Relaxed crystal structures

Ga4Sb3As (R3m), relaxed in r2SCAN+rVV10:
{"group": "R3m", "cell": {"a": 4.241, "c": 41.543}, "sites": [["Ga", "3a", 0, 0, 0], ["Ga", "3a", 0, 0, 0.2478], ["Ga", "3a", 0, 0, 0.4956], ["Ga", "3a", 0, 0, 0.7432], ["As", "3a", 0, 0, 0.059], ["Sb", "3a", 0, 0, 0.3112], ["Sb", "3a", 0, 0, 0.5591], ["Sb", "3a", 0, 0, 0.8069]]}

BaPd2As2 (I4/mmm), relaxed in r2SCAN+rVV10:
{"group": "I4/mmm", "cell": {"a": 4.497, "c": 20.652}, "sites": [["Ba", "4e", 0, 0, 0.1239], ["Pd", "4c", 0, 0.5, 0], ["Pd", "4e", 0, 0, 0.3061], ["As", "4d", 0, 0.5, 0.25], ["As", "4e", 0, 0, 0.4332]]}

MgPd3As (C2/m), relaxed in r2SCAN+rVV10:
{"group": "C2/m", "cell": {"a": 14.559, "b": 3.969, "c": 5.475, "beta": 103.19}, "sites": [["Mg", "4i", 0.4095, 0, 0.2016], ["Pd", "2a", 0, 0, 0], ["Pd", "2c", 0, 0, 0.5], ["Pd", "4i", 0.1968, 0, 0.6547], ["Pd", "4i", 0.397, 0, 0.6898], ["As", "4i", 0.1853, 0, 0.1709]]}

MgPd3As (Pnma), relaxed in r2SCAN+rVV10:
{"group": "Pnma", "cell": {"a": 11.994, "b": 4.142, "c": 6.49}, "sites": [["Mg", "4c", 0.5301, 0.25, 0.3221], ["Pd", "4c", 0.329, 0.25, 0.5529], ["Pd", "4c", 0.4212, 0.25, 0.9593], ["Pd", "4c", 0.1184, 0.25, 0.7735], ["As", "4c", 0.2638, 0.25, 0.1857]]}

Ti2SiAsTe2 (P-4m2), relaxed in r2SCAN+rVV10:
{"group": "P-4m2", "cell": {"a": 3.596, "c": 9.75}, "sites": [["Ti", "2g", 0, 0.5, 0.2002], ["Si", "1a", 0, 0, 0], ["As", "1b", 0.5, 0.5, 0], ["Te", "2g", 0, 0.5, 0.6642]]}

KPd2As2 (I4/mmm), relaxed in r2SCAN+rVV10:
{"group": "I4/mmm", "cell": {"a": 4.412, "c": 20.528}, "sites": [["K", "4e", 0, 0, 0.1227], ["Pd", "4c", 0, 0.5, 0], ["Pd", "4e", 0, 0, 0.3083], ["As", "4d", 0, 0.5, 0.25], ["As", "4e", 0, 0, 0.4341]]}
